Relaxed surfaces of GdCd7Zn8Se8Te7As (Cm)

Miller indices refer to the conventional cell with roughly a = 14.9 Å, b = 8.6 Å, c = 14.9 Å, beta = 109.5°. A slab's termination, or an adsorbate's site, needn't be the most stable one. Unless it was free, the lattice is the bulk crystal's, which may come from another functional.

A (31-1) slab (3 As, 21 Cd, 3 Gd, 24 Se, 21 Te and 24 Zn atoms, net moment 21 μB), relaxed in r2SCAN+rVV10 with the first 32 atoms held:
96
Lattice="14.9121 0 0 4.886 14.1188 0 0 0 26.5784" pbc="T T F"
Gd 0.293 0.139 11.967
Cd 7.5 0.052 12.031
Cd 2.52 7.134 12.323
Cd 9.995 7.334 12.313
Te 17.423 9.933 12.308
Se 10.008 9.982 12.262
Zn 7.631 10.724 12.323
Zn 14.95 10.833 12.303
Se 7.701 13.194 12.28
Te 7.489 2.88 12.431
Te 14.918 3.107 12.441
Zn 5.014 3.786 12.368
Zn 12.37 3.86 12.406
Se 5.004 6.218 12.36
Se 12.425 6.291 12.357
Se 14.882 13.28 12.397
Se 11.138 13.214 14.24
As 18.837 13.27 14.179
Zn 11.159 10.745 14.334
Cd 11.573 0.076 14.353
Se 8.789 6.31 14.438
Cd 3.801 0.092 14.535
Te 3.782 2.921 14.537
Zn 8.764 3.886 14.507
Se 16.231 6.314 14.526
Cd 6.292 7.157 14.474
Cd 13.731 7.173 14.479
Te 6.285 9.956 14.459
Te 13.718 9.982 14.473
Zn 3.77 10.897 14.475
Te 11.21 2.902 14.552
Zn 16.239 3.883 14.611
Gd 7.583 0.012 7.812
Te 10.058 9.989 7.849
Se 7.566 13.311 7.777
Te 15.048 3.01 7.863
Se 12.549 6.244 7.862
Se 5.077 6.331 7.875
Se 15.024 13.185 7.882
Te 7.537 3.002 7.954
Se 17.483 9.985 8.016
Cd 0.427 0.313 8.31
Cd 10.302 7.326 8.54
Zn 7.81 11.055 8.502
Zn 12.771 3.997 8.575
Zn 5.257 4.087 8.601
Cd 2.865 7.473 8.592
Zn 15.369 10.902 8.617
Se 18.524 13.217 9.916
Cd 3.95 0.025 9.996
As 11.231 13.197 9.975
Cd 6.203 7.102 10.144
Cd 13.65 7.067 10.124
Zn 18.57 10.728 10.074
Cd 11.108 0.025 10.185
Te 3.702 2.86 10.244
Te 11.178 2.861 10.245
Zn 8.672 3.753 10.248
Zn 16.123 3.778 10.153
Se 16.161 6.222 10.182
Te 6.219 9.942 10.191
Te 13.633 9.882 10.21
Zn 11.098 10.803 10.165
Se 8.705 6.218 10.253
Gd 7.712 0.101 16.421
Se 17.455 9.969 16.438
Cd 4.929 14.112 16.448
Se 15.173 13.208 16.498
Se 12.455 6.228 16.592
Se 4.983 6.285 16.589
Te 9.986 9.978 16.552
Te 14.96 2.881 16.663
Te 7.468 3.107 16.665
Zn 12.479 3.786 16.745
Cd 9.971 7.175 16.705
Cd 2.538 7.303 16.727
Zn 15.096 10.735 16.682
Zn 7.482 10.871 16.687
Se 7.481 13.32 16.661
Zn 4.896 3.848 16.803
Zn 4.005 11.056 18.019
Zn 11.684 11.25 18.128
Cd 4.431 0.334 18.22
Cd 11.729 0.402 18.243
Cd 6.637 7.44 18.24
Cd 14.105 7.415 18.218
Zn 1.682 4.083 18.272
Zn 9.159 4.14 18.325
Se 18.812 13.303 18.772
As 11.593 13.488 18.844
Se 16.357 6.36 18.916
Te 6.247 10.084 18.87
Te 13.903 10.062 18.885
Te 3.875 2.99 19.013
Te 11.368 3.024 19.005
Se 8.889 6.397 18.975

A (101) slab (3 As, 21 Cd, 3 Gd, 24 Se, 21 Te and 24 Zn atoms, net moment 21 μB), relaxed in r2SCAN+rVV10 with the first 32 atoms held:
96
Lattice="8.6366 0 0 0 24.3705 0 0 0 26.4432" pbc="T T F"
Gd 0 0.589 11.968
Zn 0 6.307 12.111
Zn 4.318 6.252 12.1
Te 2.146 7.83 12.132
Te 6.49 7.83 12.132
Cd 0 12.373 12.092
Zn 0 18.424 12.144
Zn 4.318 18.378 12.082
Te 2.177 19.911 12.2
Te 6.46 19.911 12.2
Cd 4.318 0.23 12.315
Se 2.34 2.012 12.267
Se 6.297 2.012 12.267
Cd 4.318 12.454 12.259
Se 2.128 13.935 12.263
Se 6.509 13.935 12.263
Se 4.318 4.841 14.197
Te 4.318 16.75 14.168
Zn 2.288 3.403 14.309
Zn 6.349 3.403 14.309
Te 0 4.786 14.264
Zn 2.091 15.304 14.272
Zn 6.545 15.304 14.272
Te 0 16.912 14.308
Cd 1.974 21.856 14.282
Cd 6.662 21.856 14.282
As 0 23.48 14.26
Cd 2.147 9.465 14.404
Cd 6.49 9.465 14.404
Se 0 10.995 14.355
Se 4.318 10.979 14.452
Se 4.318 23.129 14.475
Te 2.168 1.771 7.653
Te 6.469 1.771 7.653
Te 2.101 13.873 7.677
Te 6.536 13.873 7.677
Gd 4.318 6.523 7.779
Se 2.096 8.11 7.809
Se 6.541 8.11 7.809
Se 2.172 20.154 7.79
Se 6.464 20.154 7.79
Zn 0 0.536 8.29
Zn 4.318 0.55 8.404
Zn 4.318 12.785 8.382
Cd 4.318 18.886 8.433
Zn 0 12.595 8.488
Cd 0 18.937 8.48
Cd 0 6.785 8.584
Te 0 22.832 9.838
Zn 2.206 21.293 9.931
Zn 6.43 21.293 9.931
Cd 2.327 3.429 9.964
Cd 6.309 3.429 9.964
As 4.318 5.065 10.02
Zn 2.1 9.33 9.97
Zn 6.537 9.33 9.97
Se 0 10.714 9.989
Te 4.318 10.782 9.992
Cd 2.141 15.393 10.048
Cd 6.496 15.393 10.048
Te 4.318 22.929 10.035
Se 4.318 16.928 10.107
Se 0 4.777 10.166
Se 0 16.973 10.165
Zn 0 0.24 16.388
Te 2.187 1.797 16.381
Te 6.45 1.797 16.381
Te 2.146 13.847 16.436
Te 6.491 13.847 16.436
Zn 4.318 0.228 16.474
Cd 4.318 6.283 16.485
Se 2.175 7.856 16.485
Se 6.462 7.856 16.485
Zn 0 12.313 16.473
Zn 4.318 12.352 16.52
Gd 4.318 18.774 16.49
Se 1.982 20.285 16.49
Se 6.655 20.285 16.49
Cd 0 6.357 16.664
Cd 0 18.476 16.756
Zn 2.182 9.706 18.002
Zn 6.455 9.706 18.002
Zn 2.037 22.183 17.963
Zn 6.6 22.183 17.963
Cd 2.165 3.863 18.219
Cd 6.472 3.863 18.219
Cd 2.298 16.098 18.156
Cd 6.339 16.098 18.156
Se 0 23.351 18.489
Te 0 10.887 18.68
Te 4.318 10.926 18.734
Te 4.318 23.222 18.705
Se 4.318 5.133 18.845
Se 0 5.066 18.946
Se 0 17.087 18.912
As 4.318 17.468 18.868
